Relaxed point defects in CuCd2GaSe4 (I-42m)

Each is one defect in a periodic cell, named by the atoms that it adds and removes. Nearby atoms may have rearranged, and its site needn't be the most stable one. Unless it was free, the lattice is the bulk crystal's, which may come from another functional.

One interstitial H atom (Cd12Cu6Ga6HSe24, charge +1), relaxed in r2SCAN+rVV10:
49
Lattice="2.9007 -8.702 -5.893 2.9007 8.702 -5.893 8.702 -2.9007 5.893" pbc="T T T"
Cd 5.808 -2.906 -8.889
Se 7.02 1.223 -7.456
Se 4.303 -1.489 -7.255
Se 7.248 -4.354 -7.248
Se 10.145 -1.471 -7.219
Se 4.343 4.357 -7.212
H 7.876 2.072 -6.495
Ga 5.803 -5.798 -5.948
Cu 8.681 -2.931 -5.946
Ga 5.669 -0.12 -5.835
Se 7.282 -7.206 -4.642
Se 4.39 -4.317 -4.643
Se 10.159 -4.34 -4.646
Se 7.254 -1.46 -4.633
Se 13.034 -1.447 -4.639
Se 4.326 1.45 -4.62
Se 10.153 1.413 -4.611
Se 7.221 4.355 -4.607
Se 4.357 7.242 -4.644
Cd 5.947 -8.789 -3.094
Cd 2.806 -5.657 -3.093
Cd 8.759 -5.803 -2.991
Cd 5.793 -2.877 -2.963
Cd 11.58 -2.89 -2.994
Cd 2.882 0.002 -2.95
Cd 8.667 -0.009 -2.956
Cd 5.792 2.866 -2.962
Se 7.332 -4.292 -1.378
Se 10.16 -7.258 -1.332
Se 4.373 -1.425 -1.32
Se 10.167 -1.429 -1.34
Se 1.439 1.455 -1.319
Se 7.256 1.455 -1.322
Se 10.163 4.352 -1.324
Ga 8.707 -8.707 -0.069
Ga 2.915 -2.882 -0.067
Cu 11.581 -5.812 -0.024
Ga 8.745 -2.864 -0.014
Cu 5.827 0.01 -0.013
Cu 11.584 0.009 -0.035
Ga 8.71 2.905 -0.032
Cu 6.126 -5.477 0.27
Se 10.157 -4.347 1.279
Se 7.262 -1.452 1.278
Se 10.149 1.457 1.267
Cd 8.698 -5.789 2.918
Cd 5.826 -2.904 2.924
Cd 8.716 0.003 2.911
Cu 8.698 -2.899 5.866

One interstitial H atom (Cd12Cu6Ga6HSe24, charge -1), relaxed in r2SCAN+rVV10:
49
Lattice="2.9007 -8.702 -5.893 2.9007 8.702 -5.893 8.702 -2.9007 5.893" pbc="T T T"
Cd 5.861 -2.847 -8.816
Se 7.292 -4.322 -7.181
Se 4.37 -1.416 -7.184
Se 10.214 -1.375 -7.236
Se 7.275 1.481 -7.193
Se 4.385 4.376 -7.238
Cu 8.717 -2.773 -5.95
Ga 5.82 -5.794 -5.911
Cu 2.921 -2.864 -5.86
Ga 5.819 0.038 -5.889
Cu 2.99 2.899 -5.937
Ga 5.807 5.798 -5.885
Se 7.277 -7.216 -4.611
Se 4.416 -4.309 -4.598
Se 10.121 -4.146 -4.575
Se 7.273 -1.397 -4.598
Se 13.105 -1.418 -4.603
Se 4.377 1.468 -4.585
Se 10.216 1.504 -4.571
Se 7.298 4.412 -4.571
Se 4.379 7.291 -4.606
Cd 5.833 -8.655 -2.971
Cd 2.95 -5.757 -2.974
Cd 8.783 -5.754 -2.978
Cd 8.772 0.034 -2.96
Cd 5.831 2.96 -2.968
Cd 5.865 -2.875 -2.935
Cd 11.652 -2.829 -2.931
Cd 2.895 0.044 -2.935
Cd 11.539 3.04 -2.833
Cd 8.844 5.741 -2.832
Se 7.184 1.381 -1.388
Se 10.201 -7.217 -1.269
Se 7.278 -4.353 -1.294
Se 4.331 -1.469 -1.327
Se 10.163 -1.429 -1.276
Se 1.433 1.458 -1.281
Se 10.003 4.199 -1.13
Cu 11.528 5.717 -0.089
Ga 8.746 -8.655 0.012
Cu 5.817 -5.782 0.026
Ga 8.706 -2.89 0.015
Cu 5.779 -0.045 -0.039
Ga 8.254 2.459 0.527
Se 10.15 -4.332 1.331
Se 7.254 -1.465 1.316
Se 10.339 1.42 1.332
H 7.385 1.595 1.583
Cd 8.742 0.047 2.909

One interstitial H atom (Cd32Cu16Ga16HSe64, atomic moments summing to 0.7 μB), relaxed in r2SCAN+rVV10:
129
Lattice="11.6026 11.6026 0 -11.6026 11.6026 0 0 11.6026 11.7861" pbc="T T T"
Ga -2.901 2.908 0.007
Cu 0.002 5.8 0.001
Ga -8.694 8.7 0.007
Ga -2.9 8.702 0.002
Ga 2.895 8.707 0.002
Cu -5.8 11.597 0.001
Cu 0.002 11.596 0
Ga -8.711 14.492 0.006
Ga -2.893 14.487 0.004
Cu -5.731 17.459 0.052
Ga -3.125 20.07 0.231
Se 1.459 4.356 1.305
Se -1.442 7.253 1.299
Se 4.353 7.279 1.31
Se -4.344 10.151 1.306
Se 1.457 10.157 1.307
Se 7.182 10.3 1.287
Se -1.434 13.046 1.302
Se -7.24 13.052 1.3
Se 4.339 13.063 1.315
Se 10.167 13.059 1.287
Se -4.314 15.939 1.319
Se 1.472 15.927 1.321
Se 7.256 15.959 1.306
Se -1.287 18.771 1.28
Se 4.363 18.851 1.3
Se 1.46 21.759 1.293
H -4.037 19.163 1.379
Cd -0.004 2.915 2.943
Cd 2.909 5.819 2.946
Cd 5.836 8.752 2.934
Cd -8.697 11.608 2.945
Cd -2.85 17.443 2.929
Cd -2.896 5.815 2.951
Cd -5.8 8.711 2.953
Cd -0.003 8.715 2.952
Cd -2.893 11.608 2.953
Cd 2.902 11.601 2.972
Cd 8.711 11.642 2.951
Cd -5.802 14.51 2.952
Cd -0.011 14.507 2.972
Cd 5.804 14.52 2.952
Cd 2.91 17.418 2.951
Cd 0.026 20.315 2.954
Se 1.451 7.257 4.593
Se 4.342 10.144 4.618
Se -1.455 10.15 4.606
Se 1.44 13.044 4.613
Se -4.349 13.055 4.593
Se 7.235 13.054 4.601
Se -1.459 15.946 4.62
Se 4.337 15.945 4.6
Se -7.249 15.963 4.594
Se 10.151 15.958 4.598
Se 1.449 18.842 4.603
Se -4.341 18.86 4.583
Se 7.245 18.851 4.598
Se -1.459 21.751 4.578
Se 4.35 21.757 4.599
Se 1.444 24.655 4.584
Ga 0.007 5.809 5.892
Cu 2.886 8.708 5.915
Ga -5.79 11.604 5.893
Ga -0.004 11.594 5.921
Ga 5.79 11.603 5.905
Cu -8.699 14.503 5.881
Cu -2.888 14.481 5.916
Cu 2.899 14.495 5.911
Cu 8.705 14.497 5.882
Ga -5.785 17.413 5.885
Ga 0.006 17.389 5.905
Ga 5.797 17.397 5.89
Cu -2.895 20.302 5.894
Cu 2.901 20.302 5.886
Cu 8.702 20.298 5.901
Ga -0.002 23.202 5.881
Se 1.426 10.131 7.229
Se -1.463 13.016 7.235
Se 4.354 13.053 7.219
Se 1.462 15.947 7.214
Se 7.244 15.929 7.175
Se -4.335 15.96 7.184
Se 4.336 18.837 7.182
Se -7.233 18.859 7.188
Se -1.438 18.853 7.196
Se 10.179 18.865 7.195
Se -4.341 21.756 7.189
Se 1.451 21.751 7.179
Se 7.272 21.77 7.19
Se -1.446 24.65 7.186
Se 4.359 24.658 7.187
Se 1.462 27.555 7.183
Cd 2.879 11.611 8.848
Cd -5.798 14.526 8.821
Cd -0.003 14.499 8.846
Cd -8.69 17.414 8.82
Cd -2.901 17.419 8.842
Cd -5.797 20.32 8.842
Cd 0.006 20.314 8.84
Cd 5.773 20.339 8.787
Cd -2.902 23.215 8.84
Cd 2.886 23.223 8.819
Cd 0.011 26.106 8.823
Cd -2.87 28.98 8.785
Cd 5.792 14.528 8.863
Cd 2.917 17.399 8.865
Cd 11.526 20.365 8.917
Cd 8.748 23.133 8.92
Se 7.207 18.808 10.356
Se 1.424 13.035 10.509
Se -1.456 15.956 10.486
Se 4.357 15.96 10.532
Se -4.357 18.856 10.491
Se 1.447 18.857 10.49
Se -7.257 21.754 10.485
Se -1.455 21.753 10.484
Se 4.332 21.759 10.465
Se -4.354 24.653 10.49
Se 1.443 24.653 10.486
Se 7.26 24.678 10.464
Se -1.451 27.538 10.471
Se 4.344 27.553 10.481
Se 1.468 30.47 10.462
Se 10.013 21.619 10.633
Cu 5.751 23.278 11.729
Cu 0.086 28.947 11.727
Cu -5.802 17.4 11.783
Cu 11.54 23.138 11.753
Ga 2.902 26.1 11.779

One interstitial Na atom (Cd12Cu6Ga6NaSe24, charge -1), relaxed in r2SCAN+rVV10:
49
Lattice="2.9007 -8.702 -5.893 2.9007 8.702 -5.893 8.702 -2.9007 5.893" pbc="T T T"
Cu 5.875 0.047 -11.554
Cd 5.784 -3.106 -8.779
Cd 8.689 -0.022 -8.832
Cd 5.784 2.923 -8.813
Se 4.392 -1.477 -7.263
Se 10.16 -1.459 -7.187
Se 7.231 1.436 -7.193
Se 4.238 4.329 -7.21
Se 7.377 -4.339 -7.118
Ga 5.787 -0.047 -5.907
Ga 5.694 5.737 -5.887
Ga 5.966 -5.759 -5.812
Cu 8.794 -2.883 -5.807
Cu 8.627 2.844 -5.811
Se 4.306 1.372 -4.651
Se 4.365 -4.376 -4.597
Se 10.139 -4.383 -4.551
Se 7.232 -1.49 -4.628
Se 10.164 1.421 -4.594
Se 7.161 4.331 -4.564
Se 7.345 -7.242 -4.466
Se 13.018 -1.432 -4.539
Se 4.313 7.152 -4.487
Cd 5.768 -2.877 -2.965
Cd 2.8 -0.036 -3.01
Cd 8.632 -0.016 -2.976
Cd 5.695 2.816 -2.973
Cd 11.547 -2.958 -2.948
Cd 8.632 -5.569 -2.76
Se 10.185 -7.341 -1.417
Se 4.193 -1.546 -1.351
Se 10.123 -1.448 -1.351
Se 7.114 1.351 -1.437
Se 7.095 -4.285 -1.17
Se 1.696 1.352 -1.045
Ga 9.237 3.143 -0.405
Cu 5.611 -0.053 -0.175
Cu 11.66 -5.891 -0.147
Ga 8.727 -8.7 -0.031
Ga 8.688 -2.852 -0.014
Cu 11.561 -0.069 -0.009
Se 10.209 -4.381 1.106
Se 7.218 -1.353 1.197
Na 7.438 1.527 1.311
Se 10.198 1.168 1.499
Cd 8.743 -5.743 2.839
Cd 5.751 -2.835 2.839
Cd 8.871 -0.412 3.131
Se 7.826 -3.689 4.11

One interstitial Na atom (Cd32Cu16Ga16NaSe64, charge +1), relaxed in r2SCAN+rVV10:
129
Lattice="11.6026 11.6026 0 -11.6026 11.6026 0 0 11.6026 11.7861" pbc="T T T"
Ga -2.896 2.902 -0.001
Cu -0.001 5.799 0.002
Cu -11.564 11.632 0.027
Cu -5.796 11.596 0.001
Cu 5.818 11.586 0.007
Ga -8.706 14.492 0.026
Cu -0.009 17.415 0.006
Se 1.456 4.354 1.306
Se -1.443 7.253 1.292
Se 4.356 7.274 1.322
Se 1.452 10.141 1.292
Se 7.263 10.118 1.311
Se -4.339 10.156 1.3
Se -1.449 13.046 1.287
Se -7.233 13.051 1.303
Se 4.372 13.06 1.28
Se 10.16 13.055 1.3
Se -4.314 15.95 1.326
Se 1.471 15.966 1.284
Se 7.263 15.957 1.292
Se -1.475 18.855 1.306
Se 4.365 18.859 1.289
Se 1.465 21.753 1.308
Na -4.393 18.812 1.534
Cd -2.895 5.813 2.94
Cd -5.799 8.716 2.942
Cd -0.011 8.707 2.945
Cd -2.901 11.611 2.949
Cd 2.867 11.66 2.895
Cd 0.051 14.478 2.894
Cd 5.802 14.525 2.936
Cd 2.917 17.419 2.938
Cd 0.004 20.322 2.948
Cd -2.885 23.216 2.947
Cd -8.694 11.614 2.954
Cd -11.601 14.51 2.954
Cd -5.815 14.504 2.965
Cd -8.707 17.389 2.965
Cd 5.595 8.911 3.098
Cd -2.694 17.207 3.102
Se -4.365 18.841 4.487
Se 1.442 7.249 4.585
Se -1.452 10.155 4.594
Se -4.348 13.057 4.596
Se 1.45 13.056 4.6
Se 7.246 13.055 4.577
Se -7.255 15.95 4.608
Se 4.349 15.955 4.587
Se 10.148 15.954 4.591
Se 1.456 18.858 4.582
Se 7.251 18.856 4.584
Se -1.453 21.753 4.592
Se 4.356 21.76 4.595
Se 1.447 24.653 4.596
Se 4.214 10.276 4.715
Se -1.322 15.826 4.714
Cu -2.919 20.278 5.841
Cu -2.897 8.699 5.881
Ga -5.799 11.607 5.893
Ga 0.002 11.6 5.888
Cu -2.913 14.472 5.95
Cu 2.909 14.507 5.884
Ga -11.601 17.394 5.887
Ga -5.792 17.408 5.88
Ga 0.056 17.427 5.938
Ga 5.808 17.404 5.878
Cu -8.744 20.269 5.937
Cu 2.905 20.312 5.884
Ga 0.002 23.202 5.895
Ga -5.78 23.252 5.933
Cu -2.893 26.096 5.88
Cu 2.9 26.097 5.9
Se 1.458 10.169 7.203
Se -1.417 13.053 7.213
Se 4.359 13.083 7.213
Se -4.336 15.974 7.187
Se 1.493 15.956 7.211
Se 7.269 15.953 7.17
Se -7.229 18.856 7.186
Se -1.45 18.861 7.177
Se 4.365 18.861 7.176
Se 10.159 18.854 7.183
Se -4.338 21.744 7.167
Se 1.461 21.753 7.189
Se 7.267 21.755 7.181
Se -1.445 24.653 7.192
Se 4.365 24.658 7.198
Se 1.459 27.558 7.188
Cd -2.93 11.646 8.813
Cd -5.792 14.519 8.833
Cd -8.699 17.414 8.831
Cd -2.892 17.43 8.847
Cd 2.908 17.454 8.837
Cd -11.567 20.279 8.809
Cd -5.79 20.323 8.837
Cd -0.002 20.319 8.834
Cd 5.785 20.335 8.812
Cd -8.687 23.222 8.847
Cd -2.899 23.204 8.83
Cd 2.897 23.219 8.834
Cd -5.758 26.118 8.834
Cd 0.011 26.106 8.83
Cd -2.882 28.989 8.814
Cd 0.02 14.529 8.853
Se 4.312 15.914 10.446
Se 10.23 21.831 10.424
Se 1.46 13.06 10.494
Se -1.454 15.957 10.485
Se -4.356 18.861 10.486
Se 1.44 18.86 10.494
Se 7.276 18.878 10.456
Se -7.249 21.755 10.484
Se -1.457 21.752 10.479
Se 4.352 21.762 10.483
Se -4.346 24.648 10.492
Se 1.447 24.654 10.488
Se 7.244 24.657 10.493
Se -1.442 27.559 10.479
Se 4.355 27.564 10.473
Se 1.451 30.452 10.491
Cu 5.715 17.311 11.704
Ga 8.812 20.41 11.663
Cu -5.796 17.406 11.78
Ga -8.695 20.306 11.783
Ga -2.9 20.305 11.784
Ga 2.898 20.317 11.762
Cu -0.001 23.197 11.773
Ga -2.879 26.098 11.759
Ga 2.911 26.109 11.763

One interstitial Zn atom (Cd32Cu16Ga16Se64Zn, charge +2), relaxed in r2SCAN+rVV10:
129
Lattice="11.6026 11.6026 0 -11.6026 11.6026 0 0 11.6026 11.7861" pbc="T T T"
Cu 0.025 0.06 -0.001
Ga 2.934 2.934 0
Cu -5.825 11.544 0.002
Ga 2.869 20.279 0.004
Se 1.479 4.368 1.29
Se 4.438 7.231 1.263
Se -1.43 7.251 1.281
Se -4.35 10.13 1.297
Se 1.517 10.124 1.277
Se 7.21 10.248 1.325
Se -1.391 12.967 1.315
Se -7.22 13.055 1.279
Se 4.311 13.088 1.275
Se 10.168 13.084 1.291
Se 1.378 15.983 1.263
Se 7.25 15.961 1.288
Se 4.337 18.846 1.285
Se 1.435 21.767 1.286
Se -4.248 15.86 1.362
Se -1.528 18.97 1.362
Cd 0.02 2.931 2.931
Cd -2.894 5.815 2.915
Cd 2.909 5.861 2.9
Cd -0.002 8.731 2.908
Cd 5.78 8.733 2.946
Cd -8.696 11.622 2.933
Cd 2.91 11.613 2.936
Cd 0.03 14.495 2.944
Cd 5.808 14.504 2.917
Cd 2.892 17.378 2.898
Cd 5.78 20.304 2.931
Cd -2.928 11.574 2.955
Cd 8.736 11.667 2.956
Cd -5.953 14.453 3.07
Cd 0.157 20.414 3.099
Cd -2.885 17.419 3.171
Se 1.463 7.287 4.556
Se -1.445 10.153 4.579
Se 4.345 10.165 4.594
Se 1.455 13.043 4.586
Se -4.343 13.064 4.589
Se 7.24 13.061 4.585
Se -1.4 15.907 4.639
Se 4.324 15.928 4.556
Se -7.293 16.029 4.618
Se 10.154 15.965 4.572
Se 1.484 18.791 4.614
Se 7.241 18.847 4.563
Se -4.401 18.905 4.634
Se -1.475 21.767 4.612
Se 4.344 21.76 4.582
Se 1.452 24.666 4.58
Ga 0.018 5.821 5.821
Cu -2.904 8.7 5.843
Ga 5.785 17.386 5.817
Cu 2.903 8.716 5.884
Ga -5.812 11.615 5.879
Ga -0.002 11.606 5.883
Cu -8.699 14.51 5.884
Cu -2.911 14.505 5.914
Cu 2.904 14.489 5.884
Cu 8.716 14.502 5.853
Cu -2.889 20.302 5.923
Cu 2.904 20.307 5.883
Ga -5.793 23.206 5.889
Ga 0.018 23.213 5.89
Ga -5.814 17.426 5.951
Ga 0.021 17.389 5.953
Se 7.208 15.904 7.13
Se 10.207 18.905 7.136
Se 1.463 10.167 7.176
Se 4.354 13.043 7.183
Se -1.434 13.066 7.183
Se 1.483 15.928 7.212
Se -4.346 15.967 7.2
Se -1.434 18.849 7.208
Se 4.325 18.792 7.155
Se -7.259 18.893 7.216
Se -4.346 21.755 7.19
Se 1.466 21.758 7.188
Se 7.286 21.771 7.154
Se -1.453 24.662 7.179
Se 4.356 24.667 7.191
Se 1.5 27.631 7.153
Cd 8.693 17.417 8.599
Cd 5.662 20.41 8.667
Cd 0.163 26.045 8.694
Cd 0.021 8.741 8.822
Cd 2.899 11.615 8.834
Cd -2.932 11.675 8.813
Cd -5.818 14.537 8.84
Cd 5.788 14.485 8.828
Cd 0.031 20.302 8.84
Cd -2.862 23.17 8.818
Cd 2.907 23.219 8.839
Cd -0.001 14.507 8.854
Cd -2.9 17.418 8.857
Cd 2.918 17.375 8.869
Cd -8.708 17.468 8.871
Cd -5.789 20.333 8.862
Se 7.332 18.958 10.412
Se 10.187 21.849 10.444
Se -1.536 27.462 10.403
Se 1.491 13.083 10.493
Se -1.446 15.958 10.484
Se 4.426 15.97 10.502
Se 1.473 18.839 10.483
Se -4.362 18.856 10.492
Se -7.303 21.734 10.492
Se -1.439 21.728 10.477
Se 4.377 21.757 10.479
Se -4.39 24.571 10.458
Se 1.43 24.655 10.49
Se 7.237 24.688 10.479
Se 4.325 27.577 10.48
Se 1.37 30.449 10.505
Ga -2.9 14.524 11.78
Cu -5.808 17.406 11.779
Cu 0.012 17.403 11.775
Ga -2.896 20.291 11.781
Ga 2.944 20.269 11.763
Ga 8.698 20.554 11.778
Cu 0.039 23.14 11.768
Cu 5.771 23.268 11.766
Ga -2.889 25.87 11.779
Ga 2.869 26.146 11.77
Cu -5.653 29 11.774
Zn -2.886 29.022 11.778
Cu -0.15 29.021 11.774

One interstitial Zn atom (Cd32Cu16Ga16Se64Zn), relaxed in r2SCAN+rVV10:
129
Lattice="11.6026 11.6026 0 -11.6026 11.6026 0 0 11.6026 11.7861" pbc="T T T"
Cu -0.001 5.808 0.015
Ga -2.902 8.702 -0.001
Cu -5.795 11.597 0.014
Cu 5.782 11.594 0.012
Ga -8.703 14.509 0.011
Ga 8.699 14.494 0.007
Cu 0 17.391 0.008
Cu 5.796 17.399 0.011
Ga -2.92 20.293 0.011
Ga 2.892 20.304 0.007
Cu -0.009 23.201 0.007
Cu -5.811 17.402 0.155
Se 4.191 7.387 1.242
Se 1.465 4.365 1.317
Se -1.453 7.254 1.306
Se -4.344 10.146 1.312
Se 7.233 10.134 1.314
Se 1.383 10.218 1.302
Se -1.385 12.989 1.305
Se 10.152 13.047 1.309
Se -7.241 13.058 1.304
Se 4.35 13.057 1.303
Se -4.213 15.799 1.263
Se 7.256 15.95 1.307
Se 1.46 15.951 1.307
Se -1.456 18.842 1.3
Se 4.351 18.855 1.302
Se 1.45 21.755 1.311
Zn -5.81 17.42 2.73
Cd -0.018 2.93 2.943
Cd -0.01 8.725 2.947
Cd -8.693 11.611 2.947
Cd -2.888 11.605 2.949
Cd 2.888 11.617 2.94
Cd 8.677 11.616 2.942
Cd 0.005 14.504 2.943
Cd -0.007 20.303 2.943
Cd -2.911 5.818 2.953
Cd -5.808 14.487 2.984
Cd 5.788 14.522 2.951
Cd -8.705 17.411 2.994
Cd -2.877 17.405 2.969
Cd 2.905 17.414 2.953
Cd -5.818 20.309 2.975
Cd 5.796 20.311 2.954
Se 1.423 7.26 4.606
Se -1.464 10.144 4.616
Se 4.323 10.154 4.6
Se -4.347 13.03 4.61
Se 1.445 13.053 4.607
Se 7.231 13.056 4.597
Se -1.451 15.929 4.605
Se 4.338 15.953 4.607
Se 10.127 15.953 4.602
Se 1.44 18.849 4.596
Se 7.238 18.853 4.605
Se 4.336 21.745 4.602
Se -1.465 21.756 4.578
Se 1.425 24.649 4.574
Se -7.31 15.878 4.723
Se -4.297 18.89 4.703
Cu 2.888 8.704 5.906
Ga -0.003 11.598 5.897
Ga 5.776 11.615 5.896
Cu -2.898 14.491 5.907
Cu 2.897 14.503 5.91
Cu 8.683 14.505 5.905
Ga 0.009 17.387 5.898
Ga 5.795 17.401 5.905
Ga 11.569 17.411 5.9
Cu 2.9 20.289 5.905
Cu 8.692 20.3 5.912
Ga -0.011 23.199 5.876
Ga 5.802 23.177 5.903
Ga -5.8 17.391 5.959
Cu -2.854 20.36 5.957
Cu 2.815 26.031 5.974
Se 1.45 10.156 7.208
Se -1.44 13.047 7.212
Se 4.354 13.067 7.215
Se -4.335 15.934 7.224
Se 1.466 15.956 7.21
Se 7.248 15.955 7.207
Se -1.464 18.821 7.187
Se 4.355 18.849 7.212
Se -7.259 18.858 7.215
Se 10.136 18.851 7.221
Se -4.386 21.75 7.187
Se 7.246 21.736 7.216
Se 1.44 21.754 7.17
Se -1.452 24.646 7.179
Se 4.377 24.648 7.2
Se 1.433 27.583 7.201
Cd 0.003 14.521 8.849
Cd -0.041 20.315 8.787
Cd 11.594 20.32 8.849
Cd -2.914 23.191 8.8
Cd 2.877 23.23 8.8
Cd 8.691 23.215 8.847
Cd 0.001 26.105 8.812
Cd 2.892 11.623 8.851
Cd -2.901 17.407 8.873
Cd 2.898 17.424 8.875
Cd 8.674 17.412 8.878
Cd -5.815 20.32 8.866
Cd 5.786 20.306 8.88
Cd -5.803 26.133 8.874
Cd 5.801 26.104 8.868
Cd 2.883 29.023 8.862
Se 1.369 18.865 10.438
Se 4.319 21.805 10.449
Se 1.439 13.058 10.506
Se -1.452 15.946 10.507
Se 4.357 15.977 10.537
Se 7.209 18.829 10.543
Se -4.367 18.852 10.498
Se -1.474 21.746 10.458
Se 10.128 21.747 10.503
Se -7.271 21.763 10.501
Se -4.359 24.606 10.452
Se 7.242 24.641 10.509
Se 1.441 24.66 10.467
Se -1.425 27.548 10.458
Se 4.338 27.557 10.492
Se 1.428 30.464 10.503
Ga 2.764 20.411 11.697
Cu -0.013 23.2 11.731
Ga -2.798 25.981 11.713
Ga 2.891 26.098 11.783

One interstitial Zn atom (Cd32Cu16Ga16Se64Zn, charge +1, atomic moments summing to 0.7 μB), relaxed in r2SCAN+rVV10:
129
Lattice="11.6026 11.6026 0 -11.6026 11.6026 0 0 11.6026 11.7861" pbc="T T T"
Cu -0.012 5.816 0.008
Ga -2.899 8.703 0.005
Cu -5.788 11.583 0.007
Cu 5.783 11.61 0.007
Ga -8.698 14.509 0.013
Ga 2.894 14.495 0.003
Ga 8.695 14.505 0.008
Cu 0.011 17.384 0.007
Cu 5.799 17.4 0.017
Ga -2.911 20.297 0.011
Ga 2.901 20.296 0.011
Cu -0.003 23.202 0.01
Cu -5.8 17.398 0.244
Se 1.431 4.342 1.304
Se -1.45 7.257 1.311
Se 4.243 7.358 1.337
Se -4.341 10.146 1.317
Se 1.404 10.203 1.319
Se 7.267 10.175 1.302
Se -7.26 13.023 1.295
Se -1.399 13.004 1.315
Se 4.352 13.058 1.308
Se 10.155 13.055 1.297
Se 1.462 15.949 1.313
Se 7.258 15.955 1.314
Se -1.419 18.866 1.292
Se 4.356 18.853 1.31
Se 1.456 21.753 1.302
Se -4.235 15.835 1.352
Zn -5.815 17.399 2.811
Cd 2.747 5.849 2.969
Cd -0.032 8.736 2.954
Cd 5.763 8.86 2.961
Cd -2.881 11.588 2.956
Cd 2.884 11.641 2.951
Cd 8.705 11.644 2.959
Cd -5.775 14.347 2.968
Cd 0.02 14.498 2.951
Cd 5.79 14.526 2.959
Cd 11.568 14.514 2.961
Cd -2.739 17.383 2.962
Cd 2.909 17.412 2.961
Cd 8.694 17.424 2.962
Cd 0.019 20.321 2.961
Cd 5.801 20.309 2.962
Cd 2.896 23.191 2.963
Se 1.395 7.291 4.645
Se -1.467 10.144 4.637
Se 4.301 10.191 4.641
Se -4.32 13.006 4.646
Se 1.446 13.057 4.626
Se 7.238 13.063 4.608
Se -1.419 15.911 4.644
Se -7.233 15.969 4.589
Se 4.339 15.951 4.619
Se 10.13 15.955 4.615
Se -4.381 18.82 4.576
Se 1.448 18.851 4.609
Se 7.243 18.856 4.617
Se 4.341 21.743 4.615
Se -1.456 21.763 4.582
Se 1.431 24.65 4.58
Cu 2.882 8.717 5.929
Ga -0.003 11.601 5.912
Ga 5.789 11.633 5.921
Cu -2.887 14.484 5.933
Cu 2.902 14.505 5.926
Ga 0.029 17.395 5.924
Ga 5.797 17.4 5.914
Ga 11.562 17.408 5.926
Cu -2.89 20.322 5.88
Cu 2.902 20.294 5.919
Cu 8.692 20.295 5.931
Ga -0.004 23.202 5.897
Ga 5.802 23.166 5.927
Cu -2.91 26.106 5.918
Cu 2.87 26.084 5.894
Ga -5.8 17.399 6.025
Se 1.447 10.162 7.227
Se -1.436 13.044 7.233
Se 4.363 13.077 7.242
Se -4.328 15.934 7.237
Se 1.479 15.962 7.238
Se 7.254 15.955 7.216
Se -1.481 18.837 7.163
Se 10.132 18.846 7.247
Se -7.264 18.87 7.233
Se 4.358 18.851 7.223
Se -4.367 21.729 7.164
Se 7.245 21.729 7.242
Se 1.447 21.759 7.192
Se -1.443 24.649 7.199
Se 4.37 24.68 7.171
Se 1.47 27.573 7.173
Cd -0.045 20.312 8.797
Cd -2.912 23.179 8.805
Cd 2.893 23.252 8.804
Cd 0.029 26.116 8.814
Cd 2.894 11.624 8.863
Cd 0.008 14.52 8.862
Cd -2.889 17.427 8.878
Cd 2.925 17.421 8.895
Cd 8.659 17.414 8.893
Cd -5.794 20.334 8.874
Cd 5.794 20.286 8.896
Cd 11.598 20.319 8.861
Cd 8.693 23.212 8.861
Cd 5.791 26.102 8.875
Cd -5.8 26.153 8.891
Cd 2.88 29.011 8.872
Se 1.446 13.062 10.512
Se -1.453 15.953 10.504
Se -4.364 18.855 10.506
Se 1.394 18.869 10.462
Se -1.466 21.75 10.472
Se 10.135 21.749 10.505
Se -7.266 21.759 10.501
Se 4.326 21.795 10.465
Se -4.353 24.617 10.469
Se 7.242 24.649 10.506
Se 1.443 24.657 10.479
Se -1.43 27.546 10.471
Se 4.34 27.557 10.5
Se 1.434 30.458 10.504
Se 4.378 15.99 10.577
Se 7.205 18.819 10.581
Ga 2.788 20.403 11.716
Ga -2.805 25.995 11.72
Cu -0.007 23.199 11.753

One interstitial Cl atom (Cd12ClCu6Ga6Se24, charge -1), loosely relaxed in r2SCAN+rVV10:
49
Lattice="2.9007 -8.702 -5.893 2.9007 8.702 -5.893 8.702 -2.9007 5.893" pbc="T T T"
Cd 5.786 -2.925 -8.922
Cd 8.634 -0.048 -8.9
Se 7.196 -4.326 -7.271
Se 4.643 4.262 -7.348
Se 10.09 -1.425 -7.222
Se 7.272 1.387 -7.158
Se 4.42 -1.442 -7.082
Cu 3.197 2.54 -6.249
Cu 8.448 -2.7 -5.99
Ga 5.832 -5.815 -5.947
Cu 14.453 -2.886 -5.893
Ga 5.777 0.027 -5.81
Ga 11.497 -0.038 -5.789
Cu 8.711 2.814 -5.844
Se 9.826 -4.188 -4.811
Se 4.391 -4.373 -4.661
Se 4.337 7.163 -4.692
Se 7.22 -7.244 -4.562
Se 7.325 4.368 -4.579
Se 12.97 -1.535 -4.537
Se 7.217 -1.355 -4.475
Se 10.082 1.386 -4.458
Se 4.32 1.461 -4.527
Se 12.066 -6.368 -3.654
Cd 3.062 -5.974 -3.095
Cd 11.588 -3.286 -3.087
Cd 8.829 -5.808 -2.974
Cd 5.839 -2.981 -2.953
Cd 2.876 -0.097 -2.971
Cd 5.799 2.974 -2.991
Cd 8.735 -0.054 -2.694
Cd 11.526 2.791 -2.739
Se 10.193 -1.827 -1.406
Se 7.237 -4.475 -1.297
Se 4.4 -1.471 -1.324
Se 1.477 1.391 -1.299
Se 7.088 1.481 -1.319
Se 10.055 4.455 -1.305
Se 10.054 -7.368 -1.187
Cl 10.303 1.258 -0.517
Ga 2.99 -2.96 -0.053
Cu 11.553 -5.826 -0.001
Ga 8.705 -3.057 0.006
Cu 5.74 0.013 0.021
Ga 8.561 2.943 -0.02
Se 7.325 -1.434 1.214
Se 10.075 -4.488 1.391
Cd 5.822 -2.769 2.915
Cd 8.704 -0.096 2.984
